Relaxed structures: I4/mmm Ca2ZnN2(001) on F-43m GaSb(110)

6 cells of Ca2ZnN2(001) on 3 of GaSb(110), with [010] along [1-1-2]; the film is strained by +5.0% and −1.0% in the plane and −0.7% along its normal. The learned potential PET-MAD placed the film on the substrate, for up to three pairs of terminations. DFT then relaxed up to 6 Å on each side of the interface, with the rest of the substrate held and the rest of the film rigid, and the same atoms of each slab alone.

The interface (48 Ca, 33 Ga, 48 N, 33 Sb and 24 Zn atoms), relaxed in r2SCAN+rVV10:
186
Lattice="4.3202 6.1097 0 -8.6404 6.1097 0 0 0 60.48" pbc="T T F"
Sb -2.166 1.736 6.717
Sb -6.486 7.846 6.717
Sb -2.166 7.846 6.717
Ga -0.007 0.458 7.497
Ga -4.328 6.568 7.497
Ga -0.007 6.568 7.497
Ga -2.155 3.026 9.055
Ga -6.476 9.136 9.055
Ga -2.156 9.136 9.055
Sb -4.317 4.568 9.183
Sb 0.003 4.568 9.183
Sb -4.317 10.677 9.183
Ga 0.003 0.015 11.326
Sb -2.157 1.552 11.29
Ga -4.317 6.124 11.326
Ga 0.003 6.124 11.326
Sb -6.477 7.662 11.29
Sb -2.157 7.662 11.29
Ga -2.16 3.055 13.472
Ga 2.16 3.055 13.472
Sb -4.32 4.582 13.472
Sb 0 4.582 13.472
Ga -2.16 9.165 13.472
Sb -4.32 10.692 13.472
Ga 0 0 15.632
Sb -2.16 1.527 15.632
Ga -4.32 6.11 15.632
Ga 0 6.11 15.632
Sb -6.48 7.637 15.632
Sb -2.16 7.637 15.632
Ga -2.16 3.055 17.792
Ga 2.16 3.055 17.792
Sb -4.32 4.582 17.792
Sb 0 4.582 17.792
Ga -2.16 9.165 17.792
Sb -4.32 10.692 17.792
Ga 0 0 19.952
Sb -2.16 1.527 19.952
Ga -4.32 6.11 19.952
Ga 0 6.11 19.952
Sb -6.48 7.637 19.952
Sb -2.16 7.637 19.952
Ga -2.16 3.055 22.112
Ga 2.16 3.055 22.112
Sb -4.32 4.582 22.112
Sb 0 4.582 22.112
Ga -2.16 9.165 22.112
Sb -4.32 10.692 22.112
Sb -2.16 1.545 24.245
Sb -6.489 7.612 24.21
Sb -2.163 7.582 24.224
Ga -4.344 6.068 24.347
Ga 4.309 6.107 24.26
Ga 0.018 6.079 24.359
Ga 2.083 3.041 26.308
Ga -2.139 3.222 26.258
Ga -2.12 9.023 26.393
Sb -4.316 10.561 26.358
Sb -4.383 4.58 26.592
Sb 0.043 4.698 26.671
Ga -0.048 0.372 27.976
Sb -2.124 1.863 28.485
Sb -6.469 7.735 28.521
Sb -2.258 7.606 28.584
Ga -4.462 5.992 28.962
Ga 0.117 6.344 29.073
Ca -2.115 4.799 30.648
Ca 1.254 3.61 30.828
N -4.486 5.396 30.793
Ca -0.353 8.903 30.831
Ca -7.156 5.255 30.938
N 0.09 5.769 30.919
Ca -4.333 8.363 30.994
Ca 2.916 6.911 31.258
N -5.263 10.569 31.297
N 0.894 1.379 31.511
N -2.56 2.85 31.725
N -2.378 9.246 31.751
Zn -4.484 5.274 32.76
Zn 0.341 6.154 32.788
Zn -5.175 10.452 33.128
Zn -1.802 3.141 33.308
Zn -7.434 7.376 33.26
Zn -2.304 8.498 33.345
N -4.447 5.243 34.615
N 0.57 6.248 34.619
N -5.139 10.346 34.945
N -1.494 3.218 35.069
Ca 0.94 3.72 35.128
Ca -1.947 5.751 35.094
N -7.288 7.274 35.05
Ca -4.815 7.791 35.133
N -2.262 8.195 35.096
Ca 0.204 8.775 35.073
Ca -2.644 10.89 35.118
Ca 3.121 6.773 35.156
Ca -1.567 3.205 37.306
Ca -4.447 5.242 37.306
Ca 0.593 6.26 37.306
Ca -7.327 7.278 37.306
Ca -2.287 8.297 37.306
Ca -5.167 10.333 37.306
N 0.954 3.714 37.508
N -1.926 5.75 37.508
N 3.114 6.769 37.508
N -4.806 7.787 37.508
N 0.234 8.805 37.508
N -2.646 10.842 37.508
Zn 0.953 3.713 39.334
Zn -1.927 5.75 39.334
Zn 3.113 6.768 39.334
Zn -4.808 7.786 39.334
Zn 0.233 8.804 39.334
Zn -2.647 10.841 39.334
N 0.953 3.715 41.159
N -1.927 5.751 41.159
N 3.113 6.769 41.159
N -4.807 7.788 41.159
N 0.233 8.806 41.159
N -2.647 10.842 41.159
Ca -1.567 3.205 41.361
Ca -4.447 5.242 41.361
Ca 0.593 6.26 41.361
Ca -7.327 7.278 41.361
Ca -2.287 8.297 41.361
Ca -5.167 10.333 41.361
Ca 0.953 3.714 43.527
Ca -1.927 5.751 43.527
Ca 3.113 6.769 43.527
Ca -4.807 7.787 43.527
Ca 0.233 8.806 43.527
Ca -2.647 10.842 43.527
N -1.566 3.205 43.729
N -4.446 5.241 43.729
N 0.594 6.259 43.729
N -7.327 7.278 43.729
N -2.286 8.296 43.729
N -5.166 10.333 43.729
Zn -1.567 3.204 45.555
Zn -4.448 5.24 45.555
Zn 0.593 6.259 45.555
Zn -7.328 7.277 45.555
Zn -2.288 8.295 45.555
Zn -5.168 10.332 45.555
N -1.567 3.205 47.381
N -4.447 5.242 47.381
N 0.593 6.26 47.381
N -7.327 7.279 47.381
N -2.287 8.297 47.381
N -5.167 10.333 47.381
Ca 0.953 3.714 47.583
Ca -1.927 5.751 47.583
Ca 3.113 6.769 47.583
Ca -4.807 7.787 47.583
Ca 0.233 8.806 47.583
Ca -2.647 10.842 47.583
Ca -1.568 3.206 49.728
Ca -4.448 5.243 49.728
Ca 0.592 6.261 49.728
Ca -7.329 7.279 49.728
Ca -2.288 8.297 49.728
Ca -5.168 10.334 49.728
N 0.957 3.713 49.924
N -1.923 5.749 49.924
N 3.117 6.768 49.924
N -4.803 7.786 49.924
N 0.237 8.804 49.924
N -2.643 10.841 49.924
Zn 0.956 3.718 51.743
Zn -1.924 5.755 51.743
Zn 3.116 6.773 51.743
Zn -4.804 7.791 51.743
Zn 0.236 8.809 51.743
Zn -2.644 10.846 51.743
N 0.957 3.722 53.569
N -1.923 5.758 53.569
N 3.117 6.777 53.569
N -4.803 7.795 53.569
N 0.237 8.813 53.569
N -2.643 10.85 53.569
Ca -1.563 3.213 53.786
Ca -4.443 5.25 53.786
Ca 0.598 6.268 53.786
Ca -7.323 7.286 53.786
Ca -2.283 8.304 53.786
Ca -5.163 10.341 53.786

The strained slab of I4/mmm Ca2ZnN2(001) alone (48 Ca, 48 N and 24 Zn atoms), relaxed in r2SCAN+rVV10:
120
Lattice="4.3202 6.1097 0 -8.6404 6.1097 0 0 0 35.84" pbc="T T F"
Ca 0.956 3.716 6.594
Ca -1.924 5.753 6.594
Ca 3.116 6.771 6.594
Ca -4.803 7.791 6.594
Ca 0.236 8.808 6.594
Ca -2.643 10.846 6.594
N -1.565 3.208 6.783
N -4.446 5.245 6.783
N 0.595 6.263 6.783
N -7.326 7.282 6.783
N -2.285 8.3 6.783
N -5.165 10.337 6.783
Zn -1.563 3.204 8.607
Zn -4.443 5.241 8.607
Zn 0.597 6.259 8.607
Zn -7.324 7.277 8.607
Zn -2.283 8.296 8.607
Zn -5.163 10.332 8.607
N -1.562 3.2 10.427
N -4.442 5.236 10.427
N 0.598 6.255 10.427
N -7.322 7.273 10.427
N -2.282 8.291 10.427
N -5.162 10.328 10.427
Ca 0.958 3.71 10.632
Ca -1.923 5.747 10.632
Ca 3.118 6.765 10.632
Ca -4.803 7.783 10.632
Ca 0.238 8.802 10.632
Ca -2.643 10.838 10.632
Ca -1.563 3.2 12.782
Ca -4.443 5.237 12.782
Ca 0.598 6.255 12.782
Ca -7.323 7.273 12.782
Ca -2.283 8.292 12.782
Ca -5.163 10.328 12.782
N 0.959 3.709 12.985
N -1.922 5.745 12.985
N 3.119 6.764 12.985
N -4.802 7.782 12.985
N 0.238 8.8 12.985
N -2.642 10.837 12.985
Zn 0.957 3.708 14.81
Zn -1.923 5.745 14.81
Zn 3.117 6.763 14.81
Zn -4.803 7.781 14.81
Zn 0.237 8.799 14.81
Zn -2.643 10.836 14.81
N 0.958 3.71 16.636
N -1.923 5.746 16.636
N 3.118 6.764 16.636
N -4.803 7.783 16.636
N 0.238 8.801 16.636
N -2.643 10.838 16.636
Ca -1.563 3.2 16.838
Ca -4.443 5.237 16.838
Ca 0.598 6.255 16.838
Ca -7.323 7.273 16.838
Ca -2.283 8.292 16.838
Ca -5.163 10.328 16.838
Ca 0.958 3.709 19.003
Ca -1.923 5.746 19.003
Ca 3.118 6.764 19.003
Ca -4.803 7.782 19.003
Ca 0.238 8.801 19.003
Ca -2.643 10.837 19.003
N -1.562 3.2 19.206
N -4.442 5.236 19.206
N 0.598 6.254 19.206
N -7.322 7.273 19.206
N -2.282 8.291 19.206
N -5.162 10.328 19.206
Zn -1.563 3.199 21.031
Zn -4.443 5.235 21.031
Zn 0.597 6.254 21.031
Zn -7.323 7.272 21.031
Zn -2.283 8.29 21.031
Zn -5.163 10.327 21.031
N -1.563 3.2 22.857
N -4.443 5.237 22.857
N 0.598 6.255 22.857
N -7.323 7.274 22.857
N -2.283 8.292 22.857
N -5.163 10.328 22.857
Ca 0.958 3.709 23.059
Ca -1.923 5.746 23.059
Ca 3.118 6.764 23.059
Ca -4.803 7.782 23.059
Ca 0.237 8.801 23.059
Ca -2.643 10.837 23.059
Ca -1.564 3.201 25.204
Ca -4.444 5.238 25.204
Ca 0.597 6.256 25.204
Ca -7.324 7.274 25.204
Ca -2.284 8.292 25.204
Ca -5.164 10.329 25.204
N 0.962 3.708 25.4
N -1.919 5.744 25.4
N 3.122 6.763 25.4
N -4.799 7.781 25.4
N 0.242 8.799 25.4
N -2.639 10.836 25.4
Zn 0.961 3.713 27.22
Zn -1.919 5.75 27.22
Zn 3.121 6.768 27.22
Zn -4.799 7.786 27.22
Zn 0.241 8.804 27.22
Zn -2.639 10.841 27.22
N 0.962 3.717 29.046
N -1.918 5.753 29.046
N 3.122 6.772 29.046
N -4.798 7.79 29.046
N 0.242 8.808 29.046
N -2.638 10.845 29.046
Ca -1.558 3.208 29.263
Ca -4.438 5.245 29.263
Ca 0.602 6.263 29.263
Ca -7.318 7.281 29.263
Ca -2.278 8.299 29.263
Ca -5.158 10.336 29.263
